Relaxed structures: Ca2Pd6Sb3

Films of Ca2Pd6Sb3 with (10-10) faces were cut to different thicknesses. Each has the bulk's composition, and bare surfaces. Indices refer to the conventional cell of the ordered crystal (P-62m). The in-plane lattice was held at the bulk's, and all atoms relaxed.

Ca2Pd6Sb3 (P-62m), relaxed in PBEsol:
{"group": "P-62m", "cell": {"a": 7.597, "c": 4.468}, "sites": [["Ca", "2d", "1/3", "2/3", 0.5], ["Pd", "3f", 0, 0.2783, 0], ["Pd", "3g", 0, 0.7936, 0.5], ["Sb", "3f", 0, 0.6173, 0]]}

The (10-10) surface of Ca2Pd6Sb3 (P-62m), 6.6 Å film, relaxed in r2SCAN:
11
Lattice="7.673 0 0 0 4.5231 0 0 0 18.036" pbc="T T F"
Sb 2.38 2.262 6.333
Ca 0.128 0 6.993
Pd 3.003 0 7.618
Pd 4.649 2.262 7.587
Pd 5.469 0 9.018
Pd 1.874 2.262 9.018
Sb 6.865 2.262 9.018
Pd 3.003 0 10.418
Pd 4.649 2.262 10.449
Ca 0.128 0 11.043
Sb 2.38 2.262 11.703

The (10-10) surface of Ca2Pd6Sb3 (P-62m), 6.6 Å film, relaxed in PBEsol:
11
Lattice="7.5972 0 0 0 4.4671 0 0 0 18.036" pbc="T T F"
Sb 2.354 2.234 6.342
Ca 0.104 0 7
Pd 2.976 0 7.636
Pd 4.614 2.234 7.592
Pd 5.398 0 9.018
Pd 1.877 2.234 9.018
Sb 6.817 2.234 9.018
Pd 2.976 0 10.4
Pd 4.614 2.234 10.444
Ca 0.104 0 11.036
Sb 2.354 2.234 11.694

The (10-10) surface of Ca2Pd6Sb3 (P-62m), 13.2 Å film, relaxed in r2SCAN:
22
Lattice="7.673 0 0 0 4.5231 0 0 0 24.6176" pbc="T T F"
Sb 2.687 2.262 6.231
Pd 3.543 0 7.129
Ca 0.421 0 7.182
Pd 1.406 2.262 8.611
Pd 4.056 2.262 8.59
Sb 6.605 2.262 9.038
Pd 5.414 0 9.405
Pd 2.689 0 9.787
Sb 2.531 2.262 11.092
Pd 5.154 2.262 11.242
Ca 0.024 0 11.498
Ca 3.861 0 13.12
Pd 1.317 2.262 13.375
Sb 6.367 2.262 13.525
Pd 6.526 0 14.831
Pd 1.577 0 15.213
Sb 2.768 2.262 15.579
Pd 0.219 2.262 16.028
Pd 5.242 2.262 16.007
Ca 4.257 0 17.435
Pd 7.379 0 17.488
Sb 6.523 2.262 18.386

The (10-10) surface of Ca2Pd6Sb3 (P-62m), 13.2 Å film, relaxed in PBEsol:
22
Lattice="7.5972 0 0 0 4.4671 0 0 0 24.6176" pbc="T T F"
Sb 2.622 2.234 6.13
Ca 0.275 0 7.241
Pd 3.264 0 7.223
Pd 4.193 2.234 8.427
Pd 1.554 2.234 8.557
Sb 6.701 2.234 9.197
Pd 5.415 0 9.321
Pd 2.751 0 9.87
Sb 2.411 2.234 11.152
Pd 5.015 2.234 11.173
Ca 7.583 0 11.557
Ca 3.785 0 13.06
Pd 1.217 2.234 13.444
Sb 6.21 2.234 13.466
Pd 6.55 0 14.748
Pd 1.616 0 15.297
Sb 2.902 2.234 15.421
Pd 5.353 2.234 16.06
Pd 0.394 2.234 16.191
Ca 4.074 0 17.377
Pd 7.063 0 17.394
Sb 6.42 2.234 18.488

The (10-10) surface of Ca2Pd6Sb3 (P-62m), 19.7 Å film, relaxed in r2SCAN:
33
Lattice="7.673 0 0 0 4.5231 0 0 0 31.1991" pbc="T T F"
Sb 2.382 2.262 6.215
Ca 0.24 0 7.102
Pd 3.164 0 7.192
Pd 4.044 2.262 8.387
Pd 1.456 2.262 8.779
Pd 5.421 0 8.942
Sb 6.622 2.262 8.956
Pd 2.844 0 9.995
Pd 5.006 2.262 11.003
Ca 0.008 0 11.148
Sb 2.434 2.262 11.316
Sb 6.399 2.262 13.125
Ca 3.921 0 13.238
Pd 1.282 2.262 13.683
Pd 7.058 0 14.235
Pd 1.771 0 15.6
Sb 3.083 2.262 15.6
Pd 5.679 2.262 15.6
Pd 7.058 0 16.965
Pd 1.282 2.262 17.516
Ca 3.921 0 17.961
Sb 6.399 2.262 18.075
Sb 2.434 2.262 19.883
Ca 0.008 0 20.051
Pd 5.006 2.262 20.197
Pd 2.844 0 21.204
Sb 6.622 2.262 22.243
Pd 5.421 0 22.257
Pd 1.456 2.262 22.42
Pd 4.044 2.262 22.812
Pd 3.164 0 24.007
Ca 0.24 0 24.098
Sb 2.382 2.262 24.985

The (10-10) surface of Ca2Pd6Sb3 (P-62m), 19.7 Å film, relaxed in PBEsol:
33
Lattice="7.5972 0 0 0 4.4671 0 0 0 31.1991" pbc="T T F"
Sb 2.349 2.234 6.258
Ca 0.196 0 7.158
Pd 3.073 0 7.306
Pd 4.05 2.234 8.395
Pd 1.484 2.234 8.823
Pd 5.368 0 9.028
Sb 6.593 2.234 9.028
Pd 2.845 0 10.067
Pd 4.924 2.234 11.016
Ca 0.007 0 11.188
Sb 2.374 2.234 11.376
Sb 6.322 2.234 13.12
Ca 3.876 0 13.249
Pd 1.255 2.234 13.739
Pd 6.996 0 14.247
Pd 1.759 0 15.6
Sb 3.095 2.233 15.6
Pd 5.674 2.234 15.6
Pd 6.996 0 16.952
Pd 1.255 2.234 17.46
Ca 3.876 0 17.95
Sb 6.322 2.234 18.079
Sb 2.374 2.234 19.824
Ca 0.007 0 20.011
Pd 4.924 2.234 20.184
Pd 2.845 0 21.132
Pd 5.368 0 22.171
Sb 6.593 2.234 22.171
Pd 1.484 2.234 22.376
Pd 4.05 2.234 22.804
Pd 3.073 0 23.893
Ca 0.196 0 24.042
Sb 2.349 2.234 24.941
